Relaxed structures from a DFT study of SbH3 adsorbed on hydroxylated α-Al2O3(0001), with 15.3 bridging OH per nm²

They can include metastable forms and reference structures, such as a clean host or a free molecule. Learned potentials proposed many of the starting structures, and made any amorphous part.

The free adsorbate (3 H and 1 Sb atoms), relaxed in r2SCAN+rVV10:
4
pbc="F F F"
Sb 0.378 0.113 0.611
H 0.417 -1.333 -0.3
H -1.326 0.172 0.501
H 0.531 1.048 -0.812

A slab (49 Al, 24 H, 84 O and 1 Sb atoms), relaxed in r2SCAN+rVV10 with the first 35 atoms held:
158
Lattice="12.5758 0 0 -6.2879 10.891 0 0 0 24" pbc="T T F"
Al 0.001 0 5
Al 8.085 1.556 5
Al 3.594 3.112 5
Al -0.897 4.668 5
Al 7.187 6.224 5
Al 2.696 7.78 5
Al -1.796 9.335 5
O 11.002 0.59 5.137
O 1.299 1.069 5.137
O 3.871 1.453 5.137
O 6.511 2.146 5.137
O 9.383 2.625 5.137
O -0.621 3.009 5.137
O 2.019 3.702 5.137
O 4.892 4.181 5.137
O 7.464 4.565 5.137
O -2.472 5.258 5.137
O 0.401 5.737 5.137
O 2.972 6.121 5.137
O 5.612 6.814 5.137
O -4.091 7.293 5.137
O -1.519 7.677 5.137
O 1.121 8.369 5.137
O 3.994 8.848 5.137
O 6.565 9.233 5.137
O -3.37 9.925 5.137
O -0.498 10.404 5.137
O 2.074 10.789 5.137
Al 5.391 1.038 6.002
Al 0.899 2.594 6.002
Al 8.984 4.149 6.002
Al 4.492 5.705 6.002
Al 0.001 7.261 6.002
Al -4.49 8.817 6.002
Al 3.594 10.373 6.002
Al 2.696 0.519 6.281
Al 10.78 2.075 6.281
Al 6.289 3.631 6.281
Al 1.797 5.187 6.281
Al -2.694 6.743 6.281
Al 5.39 8.299 6.281
Al 0.899 9.854 6.281
O 4.275 0.066 7.281
O 6.789 0.559 7.278
O 9.598 0.933 7.279
O -0.216 1.621 7.28
O 2.298 2.115 7.278
O 5.106 2.489 7.279
O 7.869 3.177 7.281
O 10.382 3.671 7.278
O 0.615 4.045 7.279
O 3.377 4.733 7.281
O 5.89 5.227 7.278
O 8.7 5.601 7.278
O -1.114 6.289 7.281
O 1.399 6.782 7.278
O 4.208 7.156 7.28
O 6.97 7.845 7.281
O -3.092 8.338 7.278
O -0.284 8.712 7.279
O 2.478 9.401 7.28
O 4.992 9.894 7.278
O -4.775 10.268 7.28
Al 7.188 6.222 8.148
Al 0.001 -0.001 8.151
Al 8.086 1.555 8.151
Al 3.595 3.11 8.152
Al -0.896 4.666 8.152
Al 2.696 7.778 8.151
Al -1.795 9.334 8.152
Al 5.387 1.038 8.612
Al 0.896 2.594 8.612
Al 8.982 4.149 8.611
Al 4.489 5.706 8.612
Al -0.002 7.261 8.612
Al -4.494 8.818 8.611
Al 3.59 10.374 8.611
O 8.36 0.121 9.463
O 11.186 0.479 9.466
O 1.112 0.963 9.466
O 3.869 1.677 9.464
O 6.694 2.034 9.468
O 9.196 2.52 9.466
O -0.622 3.232 9.464
O 2.203 3.59 9.468
O 4.706 4.077 9.467
O 7.461 4.788 9.461
O -2.288 5.145 9.467
O 0.215 5.632 9.466
O 2.97 6.344 9.464
O 5.797 6.702 9.471
O 8.299 7.188 9.466
O -1.521 7.9 9.464
O 1.304 8.257 9.467
O 3.806 8.744 9.464
O 6.562 9.454 9.465
O -3.187 9.812 9.469
O -0.685 10.299 9.467
Al 2.697 0.518 10.388
Al 10.781 2.073 10.388
Al 6.288 3.629 10.386
Al 1.798 5.185 10.389
Al -2.691 6.74 10.388
Al 5.385 8.299 10.386
Al 0.899 9.853 10.388
Al 12.554 0.021 10.722
Al 8.062 1.576 10.723
Al 3.571 3.132 10.724
Al -0.919 4.688 10.723
Al 7.17 6.238 10.714
Al 2.672 7.799 10.722
Al -1.818 9.355 10.724
O 6.937 0.444 11.61
O 9.603 1.1 11.568
O -0.423 1.54 11.629
O 2.445 1.999 11.609
O 5.113 2.659 11.569
O 7.662 3.099 11.627
O -2.046 3.555 11.608
H 8.418 3.712 11.647
O 0.622 4.211 11.568
O 3.17 4.653 11.629
O 6.048 5.115 11.618
O 8.709 5.766 11.563
O -1.32 6.21 11.627
O 1.549 6.667 11.61
H -0.566 6.824 11.65
O 4.216 7.327 11.568
O 6.779 7.771 11.623
O -2.944 8.223 11.611
H 7.527 8.396 11.606
O -0.277 8.878 11.568
O 2.272 9.321 11.627
O 5.136 9.781 11.601
H 3.025 9.936 11.646
O -4.768 10.431 11.564
O -2.22 10.876 11.629
H 4.822 0.599 11.652
H 0.329 2.155 11.652
H 3.922 5.269 11.655
H 7.329 0.16 12.439
H 2.832 1.714 12.44
H -1.658 3.275 12.441
H 6.461 4.81 12.43
H 1.94 6.385 12.441
H -2.556 7.929 12.439
H 9.771 1.354 12.475
H 5.277 2.919 12.475
H 0.789 4.465 12.475
H 8.866 6.009 12.477
H 4.365 7.586 12.478
H -0.107 9.129 12.475
H 5.486 9.533 12.461
H -4.603 10.671 12.476
H 6.876 9.166 14.195
H 5.41 7.176 14.256
Sb 7.059 7.506 14.561
H 6.701 7.821 16.222

A slab (49 Al, 24 H, 84 O and 1 Sb atoms), relaxed in r2SCAN+rVV10 with the first 35 atoms held:
158
Lattice="12.5758 0 0 -6.2879 10.891 0 0 0 24" pbc="T T F"
Al 0.001 0 5
Al 8.085 1.556 5
Al 3.594 3.112 5
Al -0.897 4.668 5
Al 7.187 6.224 5
Al 2.696 7.78 5
Al -1.796 9.335 5
O 11.002 0.59 5.137
O 1.299 1.069 5.137
O 3.871 1.453 5.137
O 6.511 2.146 5.137
O 9.383 2.625 5.137
O -0.621 3.009 5.137
O 2.019 3.702 5.137
O 4.892 4.181 5.137
O 7.464 4.565 5.137
O -2.472 5.258 5.137
O 0.401 5.737 5.137
O 2.972 6.121 5.137
O 5.612 6.814 5.137
O -4.091 7.293 5.137
O -1.519 7.677 5.137
O 1.121 8.369 5.137
O 3.994 8.848 5.137
O 6.565 9.233 5.137
O -3.37 9.925 5.137
O -0.498 10.404 5.137
O 2.074 10.789 5.137
Al 5.391 1.038 6.002
Al 0.899 2.594 6.002
Al 8.984 4.149 6.002
Al 4.492 5.705 6.002
Al 0.001 7.261 6.002
Al -4.49 8.817 6.002
Al 3.594 10.373 6.002
Al 2.695 0.519 6.281
Al 10.78 2.075 6.281
Al 6.289 3.631 6.282
Al 1.797 5.187 6.281
Al -2.694 6.742 6.281
Al 5.39 8.298 6.282
Al 0.899 9.854 6.281
O 4.275 0.066 7.281
O 6.789 0.559 7.278
O 9.598 0.933 7.279
O -0.216 1.622 7.28
O 2.298 2.115 7.278
O 5.106 2.489 7.28
O 7.868 3.177 7.281
O 10.382 3.671 7.278
O 0.615 4.045 7.279
O 3.377 4.733 7.28
O 5.891 5.227 7.278
O 8.7 5.601 7.279
O -1.114 6.289 7.28
O 1.399 6.782 7.278
O 4.208 7.156 7.279
O 6.97 7.845 7.281
O -3.092 8.339 7.278
O -0.283 8.712 7.278
O 2.479 9.401 7.28
O 4.992 9.894 7.278
O -4.774 10.268 7.279
Al -1.795 9.334 8.148
Al 0.001 -0.001 8.15
Al 8.086 1.555 8.152
Al 3.594 3.111 8.151
Al -0.897 4.667 8.151
Al 7.188 6.222 8.152
Al 2.697 7.778 8.151
Al 5.388 1.039 8.611
Al 0.896 2.595 8.611
Al 8.98 4.15 8.612
Al 4.489 5.706 8.612
Al -0.001 7.261 8.611
Al -4.494 8.818 8.612
Al 3.591 10.373 8.612
O 8.36 0.121 9.464
O 11.186 0.478 9.467
O 1.111 0.965 9.464
O 3.868 1.675 9.465
O 6.694 2.033 9.468
O 9.197 2.52 9.467
O -0.623 3.233 9.463
O 2.204 3.59 9.466
O 4.706 4.075 9.466
O 7.462 4.789 9.464
O -2.289 5.146 9.468
O 0.214 5.632 9.466
O 2.971 6.344 9.464
O 5.797 6.701 9.468
O 8.299 7.189 9.467
O -1.522 7.899 9.46
O 1.306 8.257 9.466
O 3.808 8.743 9.466
O 6.563 9.456 9.463
O -3.186 9.814 9.471
O -0.683 10.299 9.466
Al 2.691 0.519 10.386
Al 10.781 2.074 10.388
Al 6.29 3.63 10.388
Al 1.798 5.185 10.388
Al -2.694 6.741 10.386
Al 5.391 8.297 10.388
Al 0.903 9.852 10.389
Al 12.553 0.02 10.721
Al 8.063 1.576 10.724
Al 3.572 3.133 10.722
Al -0.92 4.688 10.722
Al 7.164 6.244 10.724
Al 2.674 7.799 10.722
Al -1.813 9.35 10.714
O 6.938 0.443 11.613
H 4.833 0.615 11.61
O 9.605 1.099 11.568
O -0.422 1.542 11.627
O 2.441 2.002 11.601
H 0.331 2.156 11.646
O 5.114 2.653 11.563
O 7.661 3.097 11.629
O -2.045 3.556 11.61
O 0.621 4.212 11.568
O 3.17 4.652 11.629
O 6.039 5.111 11.609
O 8.707 5.771 11.569
O -1.32 6.211 11.627
O 1.548 6.667 11.609
H -0.565 6.823 11.646
O 4.215 7.322 11.568
O 6.764 7.766 11.629
O -2.934 8.228 11.618
O -0.273 8.876 11.56
O 2.274 9.32 11.628
O 5.142 9.779 11.61
O -4.766 10.438 11.567
O -2.204 10.883 11.625
H 8.415 3.711 11.652
H 3.922 5.268 11.652
H 7.515 8.382 11.653
H 3.029 9.933 11.651
H 7.334 0.151 12.438
H -1.653 3.273 12.439
H 6.425 4.828 12.441
H 1.939 6.385 12.439
H -2.518 7.925 12.43
H 5.533 9.497 12.44
H 9.774 1.354 12.475
H 2.789 1.75 12.46
H 5.286 2.888 12.474
H 0.787 4.468 12.474
H 8.872 6.028 12.475
H 4.381 7.579 12.475
H -0.113 9.101 12.477
H -4.614 10.694 12.477
H 4.536 1.297 14.253
H -3.677 10.643 14.277
Sb -1.996 10.527 14.57
H -2.263 10.87 16.242

A slab (49 Al, 24 H, 84 O and 1 Sb atoms), relaxed in r2SCAN+rVV10 with the first 35 atoms held:
158
Lattice="12.5758 0 0 -6.2879 10.891 0 0 0 24" pbc="T T F"
Al 0.001 0 5
Al 8.085 1.556 5
Al 3.594 3.112 5
Al -0.897 4.668 5
Al 7.187 6.224 5
Al 2.696 7.78 5
Al -1.796 9.335 5
O 11.002 0.59 5.137
O 1.299 1.069 5.137
O 3.871 1.453 5.137
O 6.511 2.146 5.137
O 9.383 2.625 5.137
O -0.621 3.009 5.137
O 2.019 3.702 5.137
O 4.892 4.181 5.137
O 7.464 4.565 5.137
O -2.472 5.258 5.137
O 0.401 5.737 5.137
O 2.972 6.121 5.137
O 5.612 6.814 5.137
O -4.091 7.293 5.137
O -1.519 7.677 5.137
O 1.121 8.369 5.137
O 3.994 8.848 5.137
O 6.565 9.233 5.137
O -3.37 9.925 5.137
O -0.498 10.404 5.137
O 2.074 10.789 5.137
Al 5.391 1.038 6.002
Al 0.899 2.594 6.002
Al 8.984 4.149 6.002
Al 4.492 5.705 6.002
Al 0.001 7.261 6.002
Al -4.49 8.817 6.002
Al 3.594 10.373 6.002
Al 2.695 0.519 6.28
Al 10.78 2.075 6.281
Al 6.289 3.631 6.281
Al 1.797 5.187 6.281
Al -2.694 6.742 6.281
Al 5.39 8.298 6.281
Al 0.899 9.854 6.28
O 4.275 0.066 7.281
O 6.789 0.559 7.278
O 9.598 0.933 7.279
O -0.216 1.622 7.28
O 2.298 2.115 7.278
O 5.106 2.489 7.279
O 7.868 3.177 7.281
O 10.382 3.671 7.278
O 0.615 4.045 7.279
O 3.377 4.733 7.28
O 5.891 5.227 7.278
O 8.699 5.601 7.279
O -1.114 6.289 7.28
O 1.399 6.782 7.278
O 4.208 7.156 7.279
O 6.97 7.845 7.281
O -3.092 8.339 7.278
O -0.283 8.712 7.278
O 2.479 9.401 7.28
O 4.992 9.894 7.278
O -4.774 10.268 7.279
Al -1.795 9.334 8.148
Al 0.001 -0.001 8.15
Al 8.086 1.554 8.152
Al 3.594 3.111 8.151
Al -0.897 4.666 8.151
Al 7.188 6.222 8.152
Al 2.697 7.778 8.151
Al 5.388 1.039 8.61
Al 0.895 2.595 8.611
Al 8.98 4.15 8.612
Al 4.489 5.706 8.612
Al -0.001 7.261 8.611
Al -4.494 8.818 8.612
Al 3.591 10.373 8.612
O 8.36 0.121 9.464
O 11.185 0.478 9.467
O 1.111 0.965 9.464
O 3.868 1.675 9.465
O 6.694 2.033 9.469
O 9.196 2.52 9.467
O -0.623 3.233 9.463
O 2.203 3.591 9.466
O 4.705 4.075 9.466
O 7.462 4.789 9.464
O -2.289 5.146 9.468
O 0.214 5.632 9.466
O 2.971 6.344 9.464
O 5.797 6.701 9.468
O 8.299 7.189 9.467
O -1.522 7.899 9.461
O 1.306 8.257 9.467
O 3.808 8.743 9.466
O 6.563 9.456 9.464
O -3.186 9.813 9.471
O -0.684 10.299 9.465
Al 2.69 0.519 10.386
Al 10.78 2.074 10.387
Al 6.29 3.63 10.388
Al 1.798 5.185 10.388
Al -2.694 6.741 10.386
Al 5.391 8.297 10.388
Al 0.902 9.852 10.388
Al 12.553 0.02 10.722
Al 8.063 1.576 10.724
Al 3.571 3.133 10.722
Al -0.92 4.688 10.723
Al 7.164 6.244 10.724
Al 2.674 7.799 10.723
Al -1.813 9.349 10.714
O 6.936 0.444 11.611
H 4.833 0.616 11.605
O 9.604 1.099 11.567
O -0.423 1.542 11.626
O 2.441 2.001 11.601
H 0.33 2.157 11.646
O 5.113 2.652 11.564
O 7.661 3.097 11.629
O -2.046 3.556 11.609
O 0.621 4.212 11.568
O 3.17 4.652 11.629
O 6.038 5.11 11.609
O 8.706 5.771 11.569
O -1.321 6.211 11.627
O 1.547 6.667 11.608
H -0.565 6.823 11.647
O 4.215 7.322 11.568
O 6.763 7.765 11.629
O -2.935 8.227 11.618
O -0.274 8.878 11.563
O 2.273 9.321 11.627
O 5.142 9.779 11.61
H 3.027 9.936 11.649
O -4.767 10.438 11.568
O -2.203 10.883 11.623
H 8.415 3.711 11.652
H 3.923 5.267 11.652
H 7.515 8.381 11.655
H 7.323 0.151 12.44
H -1.654 3.272 12.438
H 6.426 4.826 12.44
H 1.936 6.386 12.44
H -2.521 7.921 12.43
H 5.533 9.497 12.44
H 9.774 1.349 12.475
H 2.789 1.754 12.461
H 5.278 2.892 12.475
H 0.789 4.466 12.474
H 8.87 6.029 12.475
H 4.383 7.577 12.474
H -0.115 9.118 12.476
H -4.617 10.696 12.478
H 4.192 1.392 14.2
H -3.588 10.313 14.263
Sb -1.934 10.62 14.561
H 4.006 0.044 16.224
